Relaxed structures from a DFT study of Mo(OH) adsorbed on Si-terminated Mo3Si(110)

They can include metastable forms and reference structures, such as a clean host or a free molecule. Learned potentials proposed many of the starting structures, and made any amorphous part.

A slab (HMo49OSi24), relaxed in rev-vdW-DF2 with the first 32 atoms held:
75
Lattice="11.9807 0 0 -3.9936 11.2955 0 0 0 22.5" pbc="T T F"
Si 5.99 0 6
Si 9.984 1.412 6
Si 1.997 2.824 6
Si 5.99 4.236 6
Si -1.997 5.648 6
Si 1.997 7.06 6
Si 5.99 8.472 6
Si -1.997 9.884 6
Mo 0.499 0.706 6.865
Mo 3.494 0.706 6.865
Mo -0.499 3.53 6.865
Mo 8.486 3.53 6.865
Mo 4.493 6.354 6.865
Mo 7.488 6.354 6.865
Mo 0.499 9.178 6.865
Mo 3.494 9.178 6.865
Mo 7.987 0.706 7.729
Mo 5.99 2.118 7.729
Mo 3.994 3.53 7.729
Mo 1.997 4.942 7.729
Mo 0 6.354 7.729
Mo -1.997 7.766 7.729
Mo 7.987 9.178 7.729
Mo 5.99 10.589 7.729
Mo 1.498 2.118 8.594
Mo 10.483 2.118 8.594
Mo 6.489 4.942 8.594
Mo 9.485 4.942 8.594
Mo 2.496 7.766 8.594
Mo 5.491 7.766 8.594
Mo -1.498 10.589 8.594
Mo 1.498 10.589 8.594
Si 11.973 0.012 9.442
Si 3.993 1.411 9.443
Si 7.992 2.822 9.422
Si -0.02 4.224 9.439
Si 3.99 5.651 9.421
Si 7.974 7.041 9.445
Si 0.014 8.468 9.441
Si 3.989 9.86 9.439
Mo 9.42 0.608 10.315
Mo 6.56 0.777 10.323
Mo 2.539 3.62 10.323
Mo 1.427 6.26 10.315
Mo -2.518 9.147 10.255
Mo 5.433 3.448 10.354
Mo -1.484 6.436 10.37
Mo 6.562 9.217 10.37
Mo 7.976 4.883 11.113
Mo 5.938 6.324 11.112
Mo 2.008 0.728 11.159
Mo 0.002 2.113 11.162
Mo 9.973 3.5 11.156
Mo 3.969 7.746 11.156
Mo 1.992 9.178 11.162
Mo 0.017 10.608 11.159
Mo 4.452 2.06 12.116
Mo 7.543 2.167 12.099
Mo 0.403 4.886 12.113
Mo 3.523 5.01 12.099
Mo 8.421 7.673 12.057
Mo -0.468 7.854 12.081
Mo 4.473 10.479 12.113
Mo 7.561 10.648 12.081
Si 6.057 0.057 12.697
Si 9.941 1.317 12.689
Si 2.029 2.905 12.697
Si 1.922 6.988 12.689
Si -2.037 9.827 12.681
Si 5.986 4.229 12.752
Si 9.915 5.672 12.777
Si 6.037 8.412 12.778
Mo 7.372 6.184 13.657
O 7.483 6.298 15.552
H 7.948 6.898 16.159

A slab (HMo49OSi24), relaxed in rev-vdW-DF2 with the first 32 atoms held:
75
Lattice="11.9807 0 0 -3.9936 11.2955 0 0 0 22.5" pbc="T T F"
Si 5.99 0 6
Si 9.984 1.412 6
Si 1.997 2.824 6
Si 5.99 4.236 6
Si -1.997 5.648 6
Si 1.997 7.06 6
Si 5.99 8.472 6
Si -1.997 9.884 6
Mo 0.499 0.706 6.865
Mo 3.494 0.706 6.865
Mo -0.499 3.53 6.865
Mo 8.486 3.53 6.865
Mo 4.493 6.354 6.865
Mo 7.488 6.354 6.865
Mo 0.499 9.178 6.865
Mo 3.494 9.178 6.865
Mo 7.987 0.706 7.729
Mo 5.99 2.118 7.729
Mo 3.994 3.53 7.729
Mo 1.997 4.942 7.729
Mo 0 6.354 7.729
Mo -1.997 7.766 7.729
Mo 7.987 9.178 7.729
Mo 5.99 10.589 7.729
Mo 1.498 2.118 8.594
Mo 10.483 2.118 8.594
Mo 6.489 4.942 8.594
Mo 9.485 4.942 8.594
Mo 2.496 7.766 8.594
Mo 5.491 7.766 8.594
Mo -1.498 10.589 8.594
Mo 1.498 10.589 8.594
Si 0 0.003 9.445
Si 4.002 1.4 9.443
Si 7.992 2.842 9.44
Si -0.016 4.234 9.445
Si 4.014 5.663 9.441
Si 7.988 7.055 9.421
Si 0.017 8.486 9.441
Si 3.986 9.878 9.43
Mo 9.418 0.63 10.326
Mo 6.553 0.796 10.317
Mo 2.515 3.565 10.252
Mo 1.475 6.271 10.345
Mo -1.424 6.446 10.313
Mo -2.55 9.09 10.323
Mo 5.426 3.482 10.371
Mo 6.543 9.255 10.354
Mo 8.02 4.961 11.149
Mo 6.053 6.376 11.119
Mo 3.995 7.794 11.123
Mo 1.99 0.692 11.16
Mo -0.015 2.104 11.164
Mo 9.995 3.529 11.164
Mo 2.006 9.185 11.172
Mo -0.005 10.587 11.161
Mo 4.426 2.066 12.081
Mo 7.509 2.23 12.113
Mo 0.503 4.909 12.109
Mo 3.549 5.047 12.057
Mo 8.451 7.696 12.107
Mo -0.426 7.824 12.113
Mo 4.439 10.541 12.103
Mo 7.532 10.658 12.121
Si 6.034 0.091 12.691
Si 9.915 1.354 12.699
Si 2.037 2.889 12.68
Si -1.921 5.717 12.688
Si -2.036 9.811 12.694
Si 5.969 4.29 12.818
Si 1.973 7.059 12.838
Si 6.011 8.511 12.759
Mo 4.617 6.485 13.528
O 2.81 7.37 14.432
H 2.833 8.324 14.647
